Relaxed structures: P-6m2 ZrTe(10-11) on P63/mmc Ru(0001)

4 cells of ZrTe(10-11) on 12 of Ru(0001), with [2-1-1-3] along [11-20]; the film is strained by −0.1% and −1.3% in the plane and +0.5% along its normal. The learned potential PET-MAD placed the film on the substrate, for up to three pairs of terminations. DFT then relaxed up to 6 Å on each side of the interface, with the rest of the substrate held and the rest of the film rigid, and the same atoms of each slab alone.

The interface (72 Ru, 20 Te and 20 Zr atoms), relaxed in r2SCAN+rVV10:
112
Lattice="-5.3983 0 0 0 -14.0253 0 0 0 38.4" pbc="T T F"
Ru -5.397 -12.468 7.489
Ru -2.698 -12.468 7.489
Ru -4.048 -10.131 7.489
Ru -1.349 -10.131 7.489
Ru -5.397 -7.793 7.489
Ru -2.698 -7.793 7.489
Ru -4.048 -5.455 7.489
Ru -1.349 -5.455 7.489
Ru -5.397 -3.118 7.489
Ru -2.698 -3.118 7.489
Ru -4.048 -0.78 7.489
Ru -1.349 -0.78 7.489
Ru -4.049 -13.246 9.541
Ru -1.349 -13.246 9.541
Ru -2.699 -10.908 9.541
Ru 0 -10.908 9.541
Ru -4.049 -8.571 9.541
Ru -1.349 -8.571 9.541
Ru -2.699 -6.233 9.541
Ru 0 -6.233 9.541
Ru -4.049 -3.896 9.541
Ru -1.349 -3.896 9.541
Ru -2.699 -1.558 9.541
Ru 0 -1.558 9.541
Ru -2.7 -12.468 11.693
Ru -0.001 -12.468 11.693
Ru -4.049 -10.13 11.693
Ru -1.35 -10.13 11.693
Ru -2.7 -7.793 11.693
Ru -0.001 -7.793 11.693
Ru -4.049 -5.455 11.693
Ru -1.35 -5.455 11.693
Ru -2.7 -3.118 11.693
Ru -0.001 -3.118 11.693
Ru -4.049 -0.78 11.693
Ru -1.35 -0.78 11.693
Ru -4.052 -13.24 13.836
Ru -1.345 -13.24 13.825
Ru -5.387 -10.898 13.826
Ru -2.695 -10.89 13.825
Ru -4.043 -8.56 13.833
Ru -1.343 -8.554 13.826
Ru -5.392 -6.234 13.819
Ru -2.711 -6.23 13.827
Ru -4.053 -3.883 13.822
Ru -1.363 -3.877 13.83
Ru -2.703 -1.546 13.826
Ru -0.008 -1.54 13.841
Ru -2.685 -12.461 15.899
Ru -1.325 -10.103 15.895
Ru -1.34 -5.467 15.901
Ru -4.063 -5.443 15.93
Ru -2.722 -3.092 15.931
Ru -0.007 -3.115 15.945
Ru -5.395 -12.463 15.954
Ru -4.029 -10.12 15.992
Ru -5.381 -7.779 15.97
Ru -2.688 -7.796 16.01
Ru -4.053 -0.772 15.973
Ru -1.354 -0.76 15.974
Ru -1.382 -3.892 17.938
Ru -1.299 -13.256 18.032
Ru -4.036 -13.169 18.032
Ru -5.375 -10.9 18.019
Ru -2.643 -10.917 17.992
Ru -2.697 -6.186 17.989
Ru -0.051 -6.181 18.024
Ru -0.019 -1.569 18.042
Ru -4.014 -8.583 18.14
Ru -1.308 -8.531 18.064
Ru -4.066 -3.906 18.062
Ru -2.7 -1.52 18.069
Zr -3.8 -10.801 20.332
Zr -2.427 -7.375 20.317
Zr -0.697 -3.546 20.344
Zr -4.976 -0.241 20.322
Te -1.115 -11.752 20.518
Te -5.163 -8.244 20.622
Te -3.47 -4.683 20.622
Te -2.322 -1.187 20.76
Zr -2.347 -13.194 22.828
Zr -1.034 -9.748 22.791
Zr -5.006 -6.201 22.756
Zr -3.66 -2.701 22.834
Te -3.741 -10.69 23.248
Te -2.339 -7.188 23.251
Te -0.975 -3.692 23.269
Te -5.061 -0.164 23.263
Zr -5.07 -12.187 25.341
Zr -3.72 -8.681 25.341
Zr -2.371 -5.174 25.341
Zr -1.021 -1.668 25.341
Te -2.38 -13.177 25.758
Te -1.031 -9.671 25.758
Te -5.079 -6.164 25.758
Te -3.73 -2.658 25.758
Zr -2.386 -11.169 27.925
Zr -1.036 -7.663 27.925
Zr -5.085 -4.156 27.925
Zr -3.735 -0.65 27.925
Te -5.105 -12.153 28.237
Te -3.755 -8.647 28.237
Te -2.406 -5.14 28.237
Te -1.056 -1.634 28.237
Zr -1.276 -13.57 30.172
Zr -5.325 -10.064 30.172
Zr -3.975 -6.557 30.172
Zr -2.626 -3.051 30.172
Te -2.532 -11.085 30.924
Te -1.183 -7.579 30.924
Te -5.231 -4.072 30.924
Te -3.882 -0.566 30.924

The strained slab of P-6m2 ZrTe(10-11) alone (20 Te and 20 Zr atoms), relaxed in r2SCAN+rVV10:
40
Lattice="-5.3983 0 0 0 -14.0253 0 0 0 24" pbc="T T F"
Te -0.681 -11.76 6.733
Te -4.73 -8.253 6.733
Te -3.38 -4.747 6.733
Te -2.03 -1.241 6.733
Zr -3.348 -10.789 6.956
Zr -1.998 -7.282 6.956
Zr -0.648 -3.776 6.956
Zr -4.697 -0.27 6.956
Zr -2.305 -13.165 9.008
Zr -0.955 -9.659 9.008
Zr -5.004 -6.153 9.008
Zr -3.655 -2.646 9.008
Te -3.68 -10.636 9.679
Te -2.331 -7.13 9.679
Te -0.981 -3.623 9.679
Te -5.03 -0.117 9.679
Zr -5.078 -12.119 11.697
Zr -3.729 -8.613 11.697
Zr -2.379 -5.106 11.697
Zr -1.03 -1.6 11.697
Te -2.389 -13.109 12.114
Te -1.039 -9.602 12.114
Te -5.088 -6.096 12.114
Te -3.738 -2.59 12.114
Zr -2.394 -11.101 14.281
Zr -1.045 -7.595 14.281
Zr -5.093 -4.088 14.281
Zr -3.744 -0.582 14.281
Te -5.113 -12.085 14.593
Te -3.764 -8.579 14.593
Te -2.414 -5.072 14.593
Te -1.065 -1.566 14.593
Zr -1.285 -13.502 16.528
Zr -5.333 -9.996 16.528
Zr -3.984 -6.489 16.528
Zr -2.634 -2.983 16.528
Te -2.541 -11.017 17.28
Te -1.191 -7.511 17.28
Te -5.24 -4.004 17.28
Te -3.89 -0.498 17.28
